Relaxed structures from a DFT study of B on Ge's site at the 30° Shockley partial in Ge (Fd-3m)

They can include metastable forms and reference structures, such as a clean host or a free molecule. Learned potentials proposed many of the starting structures, and made any amorphous part.

The defect in the dipole's cell (BGe575, charge -1), relaxed in r2SCAN:
576
Lattice="21.4749 -19.7064 0.976 20.3655 19.7064 -0.8394 0 0 16.0607" pbc="T T T"
Ge 12.511 9.432 -0.344
Ge 28.772 10.25 -0.278
Ge 17.227 6.146 -0.164
Ge 26.501 6.951 -0.192
Ge 26.475 9.402 -0.197
Ge 14.853 10.241 -0.218
Ge 14.875 12.712 -0.195
Ge 21.951 2.858 -0.055
Ge 17.283 3.687 -0.095
Ge 24.255 3.679 -0.086
Ge 24.193 6.133 -0.138
Ge 19.55 6.957 -0.135
Ge 19.527 9.416 -0.149
Ge 21.848 10.231 -0.145
Ge 21.852 12.69 -0.114
Ge 17.217 13.519 -0.125
Ge 24.169 13.509 -0.141
Ge 24.203 15.967 -0.073
Ge 17.274 15.981 -0.046
Ge 19.616 16.808 -0.02
Ge 19.753 -0.416 0.086
Ge 15.202 0.406 0.072
Ge 22.052 0.402 0.06
Ge 26.902 -2.848 0.243
Ge 12.936 -0.429 0.153
Ge 12.971 -2.901 0.287
Ge 31.628 -3.492 0.361
Ge 10.748 -6.304 0.462
Ge 31.655 -6.015 0.49
Ge 10.742 -3.897 0.46
Ge 8.41 -7.025 0.587
Ge 6.14 -2.898 0.704
Ge 34.014 -2.817 0.871
Ge 6.2 -0.411 0.881
Ge 3.943 0.427 0.98
Ge 41.284 -0.425 1.114
Ge 38.997 0.416 1.175
Ge 4.231 2.887 1.205
Ge 6.601 3.69 1.282
Ge 34.264 -0.376 1.357
Ge 6.648 6.16 1.366
Ge 34.56 3.766 1.501
Ge 34.584 6.204 1.543
Ge 8.997 6.95 1.575
Ge 11.342 10.297 1.625
Ge 32.254 3.001 1.72
Ge 13.712 6.141 1.744
Ge 29.959 7.008 1.677
Ge 29.943 9.446 1.699
Ge 9.599 -0.653 1.797
Ge 11.436 2.812 1.753
Ge 13.756 3.674 1.831
Ge 27.736 3.657 1.826
Ge 27.679 6.121 1.791
Ge 16.042 6.961 1.827
Ge 16.028 9.426 1.805
Ge 25.318 10.22 1.82
Ge 25.315 12.671 1.847
Ge 30.087 -0.381 1.914
Ge 18.464 2.862 1.937
Ge 25.432 2.857 1.919
Ge 20.778 3.678 1.94
Ge 20.717 6.135 1.883
Ge 23.032 6.95 1.871
Ge 23.005 9.405 1.859
Ge 18.359 10.238 1.855
Ge 18.372 12.7 1.886
Ge 20.7 13.516 1.904
Ge 23.288 -0.415 2.042
Ge 25.601 0.404 1.979
Ge 20.749 15.976 1.98
Ge 23.073 16.804 1.96
Ge 16.291 -0.418 2.134
Ge 11.75 0.384 2.134
Ge 18.592 0.408 2.09
Ge 18.759 -16.817 2.197
Ge 21.083 -15.987 2.175
Ge 21.137 -13.527 2.249
Ge 21.077 -3.687 2.205
Ge 16.424 -2.875 2.224
Ge 23.39 -2.869 2.204
Ge 16.524 -12.688 2.309
Ge 23.464 -12.706 2.264
Ge 16.527 -10.238 2.334
Ge 23.483 -10.244 2.294
Ge 18.838 -9.418 2.292
Ge 25.813 -9.426 2.34
Ge 18.817 -6.963 2.278
Ge 25.806 -6.961 2.317
Ge 14.174 -6.167 2.347
Ge 21.131 -6.144 2.265
Ge 14.131 -3.712 2.292
Ge 28.097 -3.664 2.297
Ge 32.231 0.641 2.348
Ge 28.133 -6.131 2.392
Ge 9.582 -3.011 2.435
Ge 30.417 -2.795 2.359
Ge 30.492 -10.267 2.502
Ge 11.896 -9.464 2.459
Ge 11.883 -7.025 2.482
Ge 32.83 -6.913 2.541
Ge 7.256 -6.221 2.615
Ge 7.276 -3.781 2.658
Ge 35.186 -6.153 2.775
Ge 7.575 0.375 2.804
Ge 35.224 -3.686 2.857
Ge 37.598 -2.893 2.945
Ge 2.824 -0.428 2.981
Ge 0.537 0.415 3.044
Ge 37.887 -0.436 3.18
Ge 35.632 0.401 3.284
Ge 7.8 2.825 3.272
Ge 35.694 2.886 3.456
Ge 10.175 6.087 3.62
Ge 33.43 7.008 3.571
Ge 10.172 3.588 3.684
Ge 31.101 3.881 3.699
Ge 31.093 6.287 3.697
Ge 12.509 6.95 3.719
Ge 12.509 9.438 3.667
Ge 28.791 10.23 3.739
Ge 26.518 6.945 3.813
Ge 26.485 9.4 3.812
Ge 14.85 10.248 3.798
Ge 14.866 12.72 3.825
Ge 28.92 0.41 3.942
Ge 14.952 2.857 3.884
Ge 28.874 2.88 3.856
Ge 17.277 3.679 3.923
Ge 24.267 3.675 3.926
Ge 17.22 6.14 3.853
Ge 24.207 6.131 3.874
Ge 19.545 6.954 3.882
Ge 19.526 9.415 3.865
Ge 21.848 10.232 3.87
Ge 21.859 12.692 3.899
Ge 17.209 13.521 3.897
Ge 24.179 13.508 3.873
Ge 24.224 15.97 3.937
Ge 21.962 2.859 3.956
Ge 17.258 15.983 3.981
Ge 19.598 16.807 4.003
Ge 19.811 -0.413 4.082
Ge 26.652 -0.411 4.062
Ge 15.079 0.404 4.123
Ge 22.116 0.404 4.051
Ge 22.215 -16.818 4.175
Ge 17.631 -15.981 4.231
Ge 24.556 -15.987 4.197
Ge 17.599 -3.694 4.231
Ge 24.569 -3.692 4.237
Ge 19.903 -2.869 4.201
Ge 12.77 -0.455 4.233
Ge 17.67 -13.524 4.297
Ge 24.618 -13.525 4.275
Ge 19.985 -12.702 4.267
Ge 26.958 -12.712 4.34
Ge 19.995 -10.243 4.297
Ge 22.315 -9.425 4.298
Ge 15.348 -6.973 4.342
Ge 22.297 -6.966 4.282
Ge 24.619 -6.151 4.308
Ge 17.654 -6.149 4.287
Ge 12.972 -2.904 4.309
Ge 26.884 -2.86 4.269
Ge 13.069 -10.267 4.435
Ge 26.986 -10.241 4.363
Ge 15.368 -9.423 4.351
Ge 29.334 -6.94 4.428
Ge 31.68 -3.59 4.445
Ge 29.325 -9.424 4.482
Ge 10.701 -6.176 4.487
Ge 31.672 -6.082 4.525
Ge 10.684 -3.713 4.493
Ge 8.408 -7.027 4.605
Ge 6.183 -2.927 4.711
Ge 6.394 -0.459 4.827
Ge 34.069 -2.853 4.872
Ge 4.09 0.406 4.946
Ge 32.301 0.634 4.915
Ge 41.217 -0.426 5.179
Ge 4.251 2.876 5.209
Ge 34.438 -0.421 5.263
Ge 38.929 0.413 5.257
Ge 6.614 3.68 5.277
Ge 6.656 6.151 5.372
Ge 34.58 3.772 5.486
Ge 32.286 2.981 5.61
Ge 34.59 6.208 5.554
Ge 9.001 6.944 5.587
Ge 29.959 7.004 5.749
Ge 29.946 9.443 5.744
Ge 11.344 10.279 5.65
Ge 11.404 2.795 5.782
Ge 13.698 6.134 5.764
Ge 27.667 6.143 5.828
Ge 16.034 6.954 5.842
Ge 16.024 9.42 5.818
Ge 25.32 10.208 5.835
Ge 30.255 -0.368 5.91
Ge 18.472 2.863 5.949
Ge 25.421 2.862 5.948
Ge 13.737 3.659 5.851
Ge 27.715 3.69 5.868
Ge 20.722 6.134 5.894
Ge 23.037 6.947 5.882
Ge 23.005 9.402 5.872
Ge 18.357 10.233 5.869
Ge 18.375 12.695 5.899
Ge 25.311 12.661 5.867
Ge 20.704 13.515 5.915
Ge 20.785 3.677 5.953
Ge 20.756 15.975 5.988
Ge 23.083 16.806 5.965
Ge 16.336 -0.419 6.098
Ge 23.237 -0.418 6.102
Ge 18.631 0.408 6.071
Ge 25.528 0.407 6.073
Ge 18.747 -16.819 6.225
Ge 21.073 -15.986 6.2
Ge 21.072 -3.69 6.223
Ge 16.43 -2.876 6.23
Ge 23.383 -2.873 6.225
Ge 21.131 -13.527 6.269
Ge 16.529 -12.686 6.319
Ge 23.458 -12.702 6.283
Ge 16.527 -10.236 6.349
Ge 23.481 -10.24 6.311
Ge 18.838 -9.419 6.31
Ge 18.814 -6.964 6.298
Ge 25.808 -6.958 6.332
Ge 21.126 -6.147 6.284
Ge 14.138 -3.715 6.313
Ge 28.102 -3.658 6.318
Ge 11.575 0.358 6.256
Ge 11.898 -9.468 6.447
Ge 25.812 -9.424 6.358
Ge 11.888 -7.031 6.445
Ge 14.18 -6.169 6.356
Ge 28.139 -6.13 6.406
Ge 30.436 -2.801 6.376
Ge 30.492 -10.275 6.52
Ge 32.832 -6.942 6.582
Ge 7.249 -6.228 6.636
Ge 9.549 -3.001 6.584
Ge 7.254 -3.79 6.706
Ge 35.178 -6.154 6.806
Ge 35.214 -3.683 6.904
Ge 2.888 -0.425 6.941
Ge 7.39 0.413 6.928
Ge 37.576 -2.885 6.976
Ge 0.599 0.415 7.019
Ge 9.528 -0.648 7.258
Ge 37.719 -0.415 7.252
Ge 7.763 2.847 7.306
Ge 35.41 0.445 7.38
Ge 35.644 2.911 7.486
Ge 10.166 6.09 7.642
Ge 33.431 7.004 7.587
Ge 10.154 3.594 7.707
Ge 31.164 3.673 7.717
Ge 31.143 6.141 7.709
Ge 12.503 6.949 7.742
Ge 12.509 9.436 7.693
Ge 26.507 6.94 7.85
Ge 26.479 9.394 7.837
Ge 14.852 10.24 7.814
Ge 28.775 10.245 7.755
Ge 14.874 12.711 7.839
Ge 14.967 2.857 7.894
Ge 28.87 2.877 7.879
Ge 17.284 3.687 7.934
Ge 17.227 6.146 7.865
Ge 24.196 6.132 7.895
Ge 19.551 6.957 7.894
Ge 19.527 9.416 7.88
Ge 21.848 10.23 7.884
Ge 21.852 12.69 7.916
Ge 17.215 13.52 7.907
Ge 24.169 13.507 7.887
Ge 29.076 0.432 7.968
Ge 21.953 2.856 7.978
Ge 24.258 3.678 7.952
Ge 17.272 15.982 7.989
Ge 24.204 15.966 7.955
Ge 19.613 16.808 8.012
Ge 19.764 -0.416 8.118
Ge 26.769 -0.413 8.058
Ge 15.204 0.406 8.1
Ge 22.069 0.401 8.098
Ge 22.229 -16.819 8.185
Ge 24.569 -15.99 8.202
Ge 17.59 -3.693 8.248
Ge 19.894 -2.872 8.219
Ge 12.938 -0.429 8.182
Ge 17.605 -15.987 8.254
Ge 17.657 -13.528 8.316
Ge 24.624 -13.528 8.284
Ge 19.976 -12.706 8.286
Ge 26.965 -12.721 8.35
Ge 19.993 -10.246 8.313
Ge 22.314 -9.425 8.316
Ge 22.3 -6.965 8.298
Ge 17.642 -6.149 8.305
Ge 24.623 -6.148 8.324
Ge 24.572 -3.688 8.253
Ge 12.971 -2.901 8.317
Ge 26.894 -2.865 8.292
Ge 26.987 -10.249 8.377
Ge 15.361 -9.432 8.369
Ge 15.336 -6.98 8.361
Ge 29.326 -6.943 8.45
Ge 13.051 -10.254 8.452
Ge 29.323 -9.428 8.498
Ge 10.748 -6.305 8.492
Ge 31.66 -6.082 8.548
Ge 10.742 -3.898 8.491
Ge 31.66 -3.589 8.476
Ge 8.412 -7.029 8.617
Ge 6.14 -2.897 8.734
Ge 34.028 -2.828 8.91
Ge 6.201 -0.411 8.91
Ge 3.943 0.427 9.011
Ge 41.269 -0.425 9.153
Ge 38.977 0.414 9.225
Ge 4.231 2.887 9.236
Ge 6.601 3.69 9.313
Ge 34.215 -0.381 9.408
Ge 6.647 6.158 9.399
Ge 34.547 3.755 9.54
Ge 34.577 6.195 9.578
Ge 8.996 6.947 9.608
Ge 29.963 6.995 9.713
Ge 29.945 9.436 9.731
Ge 11.341 10.292 9.673
Ge 9.6 -0.653 9.825
Ge 11.436 2.812 9.783
Ge 32.25 2.96 9.79
Ge 13.712 6.141 9.775
Ge 27.679 6.12 9.849
Ge 16.028 9.426 9.836
Ge 25.318 10.22 9.849
Ge 13.756 3.674 9.86
Ge 27.737 3.657 9.921
Ge 20.717 6.135 9.912
Ge 23.032 6.95 9.903
Ge 16.043 6.961 9.857
Ge 23.005 9.405 9.889
Ge 18.359 10.237 9.884
Ge 18.373 12.699 9.917
Ge 25.315 12.671 9.875
Ge 20.7 13.516 9.933
Ge 18.464 2.862 9.967
Ge 25.432 2.858 9.961
Ge 20.778 3.678 9.972
Ge 20.749 15.975 10.01
Ge 23.073 16.804 9.989
Ge 23.286 -0.416 10.1
Ge 30.058 -0.394 10.104
Ge 18.594 0.407 10.12
Ge 25.596 0.406 10.07
Ge 18.754 -16.819 10.232
Ge 21.079 -15.989 10.207
Ge 21.073 -3.689 10.236
Ge 23.385 -2.872 10.24
Ge 16.292 -0.419 10.162
Ge 11.751 0.384 10.163
Ge 21.134 -13.53 10.281
Ge 16.519 -12.694 10.342
Ge 23.461 -12.709 10.295
Ge 23.48 -10.247 10.326
Ge 18.835 -9.422 10.324
Ge 18.815 -6.966 10.31
Ge 21.128 -6.146 10.297
Ge 14.131 -3.712 10.322
Ge 28.086 -3.675 10.349
Ge 16.424 -2.876 10.254
Ge 16.524 -10.243 10.366
Ge 25.809 -9.431 10.372
Ge 25.799 -6.967 10.35
Ge 14.173 -6.168 10.378
Ge 28.125 -6.14 10.429
Ge 30.408 -2.818 10.411
Ge 30.491 -10.271 10.539
Ge 11.896 -9.467 10.491
Ge 11.883 -7.026 10.513
Ge 9.582 -3.011 10.464
Ge 32.204 0.612 10.5
Ge 32.829 -6.921 10.608
Ge 7.256 -6.22 10.643
Ge 7.277 -3.781 10.687
Ge 35.186 -6.156 10.812
Ge 7.577 0.375 10.834
Ge 35.226 -3.69 10.901
Ge 37.595 -2.893 10.981
Ge 2.825 -0.428 11.01
Ge 0.539 0.415 11.074
Ge 37.844 -0.433 11.23
Ge 35.572 0.394 11.346
Ge 7.801 2.825 11.302
Ge 35.686 2.877 11.492
Ge 33.424 7.001 11.605
Ge 10.173 3.587 11.715
Ge 10.176 6.085 11.652
Ge 31.092 6.27 11.736
Ge 12.512 9.433 11.706
Ge 31.093 3.861 11.756
Ge 12.511 6.946 11.754
Ge 26.481 9.409 11.845
Ge 14.851 10.246 11.831
Ge 28.79 10.232 11.766
Ge 28.892 2.803 11.929
Ge 14.952 2.856 11.913
Ge 17.22 6.14 11.883
Ge 24.205 6.132 11.907
Ge 19.544 6.955 11.911
Ge 26.512 6.958 11.853
Ge 19.526 9.415 11.894
Ge 21.847 10.232 11.899
Ge 14.869 12.719 11.859
Ge 21.859 12.692 11.929
Ge 17.211 13.52 11.928
Ge 24.179 13.51 11.901
Ge 21.959 2.86 11.99
Ge 17.276 3.679 11.952
Ge 24.264 3.676 11.965
Ge 17.261 15.982 12.012
Ge 24.224 15.97 11.966
Ge 19.6 16.806 12.033
Ge 19.803 -0.414 12.116
Ge 26.702 -0.406 12.136
Ge 22.104 0.405 12.094
Ge 22.216 -16.818 12.206
Ge 24.556 -15.987 12.228
Ge 19.9 -2.87 12.233
Ge 29.026 0.312 12.24
Ge 15.078 0.403 12.151
Ge 17.624 -15.986 12.265
Ge 17.665 -13.529 12.33
Ge 24.619 -13.524 12.306
Ge 19.981 -12.705 12.299
Ge 19.992 -10.246 12.328
Ge 22.313 -9.426 12.33
Ge 22.296 -6.968 12.315
Ge 17.652 -6.151 12.318
Ge 24.616 -6.15 12.341
Ge 17.597 -3.696 12.262
Ge 24.562 -3.695 12.268
Ge 12.972 -2.903 12.339
Ge 26.87 -2.857 12.315
Ge 12.769 -0.455 12.262
Ge 26.959 -12.71 12.371
Ge 26.987 -10.239 12.395
Ge 15.365 -9.427 12.383
Ge 15.346 -6.976 12.373
Ge 13.067 -10.273 12.467
Ge 29.325 -9.421 12.516
Ge 29.333 -6.936 12.465
Ge 10.7 -6.175 12.517
Ge 10.684 -3.712 12.523
Ge 31.655 -3.546 12.515
Ge 8.407 -7.026 12.633
Ge 31.657 -6.049 12.576
Ge 6.184 -2.927 12.74
Ge 34.057 -2.848 12.904
Ge 6.397 -0.459 12.856
Ge 4.094 0.407 12.974
Ge 32.069 0.519 13.139
Ge 41.219 -0.427 13.206
Ge 4.253 2.877 13.238
Ge 34.321 -0.406 13.318
Ge 38.932 0.413 13.283
Ge 6.615 3.681 13.307
Ge 6.657 6.152 13.402
Ge 34.554 3.74 13.517
Ge 34.576 6.184 13.585
Ge 9.002 6.945 13.618
Ge 32.263 2.919 13.659
Ge 11.343 10.287 13.682
Ge 11.404 2.794 13.813
Ge 13.701 6.129 13.795
Ge 29.953 7.014 13.775
Ge 16.026 9.419 13.849
Ge 29.943 9.449 13.771
B 30.232 -0.352 13.92
Ge 13.738 3.656 13.881
Ge 27.723 3.691 13.896
Ge 20.719 6.136 13.925
Ge 27.665 6.144 13.856
Ge 16.035 6.953 13.873
Ge 23.033 6.95 13.912
Ge 23.004 9.404 13.902
Ge 18.359 10.232 13.899
Ge 25.316 10.217 13.866
Ge 18.378 12.694 13.928
Ge 25.309 12.668 13.897
Ge 20.705 13.514 13.945
Ge 18.468 2.863 13.979
Ge 25.428 2.857 13.98
Ge 20.78 3.679 13.984
Ge 20.758 15.974 14.017
Ge 23.084 16.805 13.995
Ge 16.329 -0.42 14.128
Ge 23.234 -0.418 14.138
Ge 18.621 0.409 14.102
Ge 25.526 0.4 14.114
Ge 21.076 -15.984 14.229
Ge 18.75 -16.818 14.255
Ge 21.134 -13.523 14.299
Ge 23.462 -12.695 14.313
Ge 23.489 -10.231 14.341
Ge 18.833 -9.424 14.341
Ge 18.811 -6.968 14.329
Ge 21.124 -6.148 14.315
Ge 14.137 -3.715 14.343
Ge 21.069 -3.692 14.255
Ge 28.15 -3.597 14.338
Ge 16.429 -2.877 14.261
Ge 23.379 -2.873 14.257
Ge 30.399 -2.48 14.319
Ge 11.574 0.357 14.287
Ge 16.516 -12.699 14.35
Ge 16.521 -10.246 14.38
Ge 25.822 -9.405 14.389
Ge 25.826 -6.932 14.363
Ge 14.179 -6.169 14.386
Ge 28.16 -6.081 14.435
Ge 11.896 -9.467 14.477
Ge 11.887 -7.03 14.475
Ge 30.494 -10.273 14.551
Ge 32.829 -6.93 14.613
Ge 9.549 -3 14.615
Ge 7.248 -6.226 14.665
Ge 7.254 -3.789 14.736
Ge 35.177 -6.147 14.835
Ge 35.212 -3.675 14.932
Ge 37.577 -2.885 15.004
Ge 2.894 -0.425 14.968
Ge 0.608 0.416 15.042
Ge 7.39 0.413 14.959
Ge 9.528 -0.647 15.289
Ge 37.725 -0.416 15.271
Ge 7.763 2.847 15.336
Ge 35.418 0.443 15.384
Ge 35.65 2.908 15.51
Ge 33.43 7.007 15.614
Ge 29.224 0.358 15.714
Ge 10.154 3.594 15.737
Ge 31.151 3.706 15.724
Ge 10.167 6.089 15.671
Ge 31.138 6.163 15.736
Ge 12.505 6.946 15.77
Ge 28.894 2.817 15.866
Ge 14.967 2.855 15.925
Ge 26.858 -0.395 16.049
Ge 22.233 -16.817 16.213
Ge 24.571 -15.987 16.231
Ge 19.892 -2.871 16.25
Ge 17.607 -15.985 16.282
Ge 17.658 -13.527 16.344
Ge 24.627 -13.524 16.313
Ge 19.977 -12.704 16.315
Ge 19.996 -10.244 16.343
Ge 22.316 -9.421 16.345
Ge 22.305 -6.961 16.327
Ge 17.641 -6.149 16.335
Ge 17.589 -3.693 16.279
Ge 24.581 -3.68 16.28
Ge 26.968 -12.714 16.379
Ge 26.993 -10.239 16.405
Ge 15.361 -9.43 16.398
Ge 15.336 -6.979 16.391
Ge 24.628 -6.14 16.352
Ge 13.052 -10.251 16.481
Ge 29.328 -9.412 16.525
Ge 29.336 -6.922 16.47
